Relaxed structures: Fm-3m KBr(100) on Pnnm FeSe2(010)

3 cells of KBr(100) on 4 of FeSe2(010), with [011] along [100]; the film is strained by +3.1% and +2.9% in the plane and −0.5% along its normal. The learned potential PET-MAD placed the film on the substrate, for up to three pairs of terminations. DFT then relaxed up to 6 Å on each side of the interface, with the rest of the substrate held and the rest of the film rigid, and the same atoms of each slab alone.

The interface (18 Br, 32 Fe, 18 K and 64 Se atoms), relaxed in r2SCAN+rVV10:
132
Lattice="0 4.7704 0 -14.2866 0 0 0 0 56" pbc="T T F"
Se -10.716 3.744 7.536
Se -7.144 3.744 7.536
Se -3.573 3.744 7.536
Se -0.001 3.744 7.536
Fe -12.503 2.478 8.437
Fe -8.931 2.478 8.437
Fe -5.359 2.478 8.437
Fe -1.788 2.478 8.437
Se -10.716 1.02 9.013
Se -7.145 1.02 9.013
Se -3.573 1.02 9.013
Se -0.001 1.02 9.013
Se -12.503 3.416 10.446
Se -8.931 3.416 10.446
Se -5.359 3.416 10.446
Se -1.788 3.416 10.446
Fe -10.716 4.764 11.199
Fe -7.145 4.764 11.199
Fe -3.573 4.764 11.199
Fe -0.001 4.764 11.199
Se -12.503 1.367 11.947
Se -8.931 1.367 11.947
Se -5.359 1.367 11.947
Se -1.788 1.367 11.947
Se -10.715 3.752 13.315
Se -7.143 3.752 13.315
Se -3.572 3.752 13.315
Se 0 3.752 13.315
Fe -12.501 2.385 14.065
Fe -8.929 2.385 14.065
Fe -5.357 2.385 14.065
Fe -1.786 2.385 14.065
Se -10.715 1.018 14.816
Se -7.143 1.018 14.816
Se -3.572 1.018 14.816
Se 0 1.018 14.816
Se -12.501 3.403 16.188
Se -8.929 3.403 16.188
Se -5.357 3.403 16.188
Se -1.786 3.403 16.188
Fe -10.715 0 16.938
Fe -7.143 0 16.938
Fe -3.572 0 16.938
Fe 0 0 16.938
Se -12.501 1.367 17.688
Se -8.929 1.367 17.688
Se -5.357 1.367 17.688
Se -1.786 1.367 17.688
Se -10.715 3.752 19.06
Se -7.143 3.752 19.06
Se -3.572 3.752 19.06
Se 0 3.752 19.06
Fe -12.501 2.385 19.81
Fe -8.929 2.385 19.81
Fe -5.357 2.385 19.81
Fe -1.786 2.385 19.81
Se -10.715 1.018 20.561
Se -7.143 1.018 20.561
Se -3.572 1.018 20.561
Se 0 1.018 20.561
Se -12.501 3.403 21.933
Se -8.929 3.403 21.933
Se -5.357 3.403 21.933
Se -1.786 3.403 21.933
Fe -10.715 0 22.683
Fe -7.143 0 22.683
Fe -3.572 0 22.683
Fe 0 0 22.683
Se -12.501 1.367 23.433
Se -8.929 1.367 23.433
Se -5.357 1.367 23.433
Se -1.786 1.367 23.433
Se -14.28 3.749 24.803
Se -7.142 3.75 24.8
Se -10.712 3.751 24.814
Se -3.568 3.751 24.798
Fe -12.492 2.38 25.564
Fe -8.928 2.381 25.56
Fe -5.353 2.381 25.553
Fe -1.781 2.381 25.554
Se -14.281 1.028 26.293
Se -10.71 1.021 26.323
Se -7.137 1.033 26.287
Se -3.567 1.033 26.287
Se -12.493 3.412 27.736
Se -8.911 3.42 27.724
Se -5.345 3.421 27.708
Se -1.787 3.42 27.706
Fe -7.123 0.075 28.318
Fe -3.565 0.074 28.319
Fe -0.002 0.066 28.329
Fe -10.699 0.067 28.405
Se -12.521 1.369 29.164
Se -8.881 1.387 29.161
Se -5.34 1.381 29.205
Se -1.789 1.367 29.183
Br -10.488 4.148 31.431
K -7.853 1.925 32.119
K -3.255 1.897 32.111
Br -0.824 4.231 32.144
K -12.841 1.891 32.228
Br -5.607 4.248 32.225
K -10.348 4.265 35.319
Br -12.677 1.88 35.416
Br -8.025 1.881 35.363
Br -3.202 1.883 35.403
K -5.567 4.271 35.396
K -0.848 4.268 35.362
K -12.728 1.882 38.63
K -7.966 1.882 38.63
K -3.204 1.882 38.63
Br -10.347 4.267 38.63
Br -5.585 4.267 38.63
Br -0.823 4.267 38.63
Br -12.728 1.882 41.886
Br -7.966 1.882 41.886
Br -3.204 1.882 41.886
K -10.347 4.267 41.886
K -5.585 4.267 41.886
K -0.823 4.267 41.886
Br -10.354 4.265 45.14
Br -5.591 4.265 45.14
Br -0.829 4.265 45.14
K -12.716 1.89 45.154
K -7.954 1.89 45.154
K -3.192 1.89 45.154
Br -12.729 1.88 48.407
Br -7.966 1.88 48.407
Br -3.204 1.88 48.407
K -10.346 4.267 48.386
K -5.584 4.267 48.386
K -0.822 4.267 48.386

The strained slab of Fm-3m KBr(100) alone (18 Br and 18 K atoms), relaxed in r2SCAN+rVV10:
36
Lattice="0 4.7704 0 -14.2866 0 0 0 0 30.24" pbc="T T F"
K -12.729 1.894 7.001
K -7.971 1.885 6.999
K -3.207 1.896 6.991
Br -10.353 4.277 6.973
Br -5.589 4.282 6.968
Br -0.824 4.282 6.968
Br -12.73 1.885 10.24
Br -7.969 1.889 10.239
Br -3.203 1.892 10.236
K -10.349 4.271 10.224
K -5.581 4.274 10.222
K -0.82 4.255 10.214
K -12.718 1.887 13.495
K -7.956 1.887 13.495
K -3.194 1.887 13.495
Br -10.337 4.272 13.495
Br -5.575 4.272 13.495
Br -0.812 4.272 13.495
Br -12.718 1.887 16.751
Br -7.956 1.887 16.751
Br -3.194 1.887 16.751
K -10.337 4.272 16.751
K -5.575 4.272 16.751
K -0.812 4.272 16.751
K -12.706 1.895 20.019
K -7.944 1.895 20.019
K -3.182 1.895 20.019
Br -10.343 4.271 20.005
Br -5.581 4.271 20.005
Br -0.819 4.271 20.005
Br -12.718 1.885 23.272
Br -7.956 1.885 23.272
Br -3.194 1.885 23.272
K -10.336 4.272 23.251
K -5.574 4.272 23.251
K -0.811 4.272 23.251
